Relaxed structures: Fm-3m Au(111) on I4/mmm Sm2O2Te(103)

9 cells of Au(111) on 2 of Sm2O2Te(103), with [1-32] along [010]; the film is strained by +4.7% and +0.9% in the plane and −3.6% along its normal. The learned potential PET-MAD placed the film on the substrate, for up to three pairs of terminations. DFT then relaxed up to 6 Å on each side of the interface, with the rest of the substrate held and the rest of the film rigid, and the same atoms of each slab alone.

The strained slab of Fm-3m Au(111) alone (Au45), relaxed in r2SCAN+rVV10:
45
Lattice="-7.9828 0 0 -1.9957 -8.7185 0 0 0 22.4" pbc="T T F"
Au -9.884 -8.67 6.638
Au -7.002 -7.701 6.639
Au -4.119 -6.731 6.638
Au -9.22 -5.764 6.639
Au -6.334 -4.794 6.639
Au -3.452 -3.823 6.638
Au -8.557 -2.859 6.638
Au -5.675 -1.889 6.638
Au -2.788 -0.918 6.638
Au -3.611 -8.383 8.927
Au -8.711 -7.415 8.927
Au -5.828 -6.447 8.927
Au -2.946 -5.477 8.927
Au -8.046 -4.509 8.926
Au -5.162 -3.54 8.927
Au -2.281 -2.57 8.928
Au -7.382 -1.604 8.927
Au -4.499 -0.635 8.926
Au -5.32 -8.105 11.198
Au -2.437 -7.136 11.198
Au -7.537 -6.168 11.198
Au -4.654 -5.199 11.198
Au -1.772 -4.23 11.198
Au -6.872 -3.261 11.198
Au -3.989 -2.293 11.198
Au -1.106 -1.324 11.198
Au -6.207 -0.355 11.198
Au -7.021 -7.793 13.478
Au -4.138 -6.824 13.478
Au -9.238 -5.855 13.478
Au -6.356 -4.887 13.478
Au -3.473 -3.918 13.478
Au -8.573 -2.949 13.478
Au -5.69 -1.98 13.478
Au -2.808 -1.012 13.478
Au -7.908 -0.043 13.478
Au -3.623 -8.454 15.804
Au -8.723 -7.485 15.804
Au -5.84 -6.516 15.804
Au -2.958 -5.547 15.804
Au -8.058 -4.579 15.804
Au -5.175 -3.61 15.804
Au -2.293 -2.641 15.804
Au -7.393 -1.672 15.804
Au -4.51 -0.704 15.804
